Relaxed structures from a DFT study of these cases:
- a (111) superlattice of rock-salt SrO and BaO; 1 and 1 cation planes in turn, stress-free
- rock-salt BaO; stress-free

They can include metastable forms, forms that only their symmetry keeps from distorting, and reference structures, such as a clean host or a free molecule. Many lattices were held, and may come from another functional. Learned potentials proposed many of the starting structures, and made any amorphous part.

A crystal, started in the rock salt structure (BaSrO2), relaxed in PBEsol with the lattice free:
{"group": "R-3m", "cell": {"a": 3.746, "c": 18.467}, "sites": [["Ba", "3b", 0, 0, 0.5], ["O", "6c", 0, 0, 0.255], ["Sr", "3a", 0, 0, 0]]}

A crystal, started in the rock salt structure (BaSrO2), relaxed in r2SCAN+rVV10 with the lattice free:
{"group": "R-3m", "cell": {"a": 3.761, "c": 18.558}, "sites": [["Ba", "3b", 0, 0, 0.5], ["O", "6c", 0, 0, 0.2553], ["Sr", "3a", 0, 0, 0]]}

A crystal, started in the rock salt structure (BaSrO2), relaxed in LDA with the lattice free:
{"group": "R-3m", "cell": {"a": 3.705, "c": 18.293}, "sites": [["Ba", "3b", 0, 0, 0.5], ["O", "6c", 0, 0, 0.2553], ["Sr", "3a", 0, 0, 0]]}
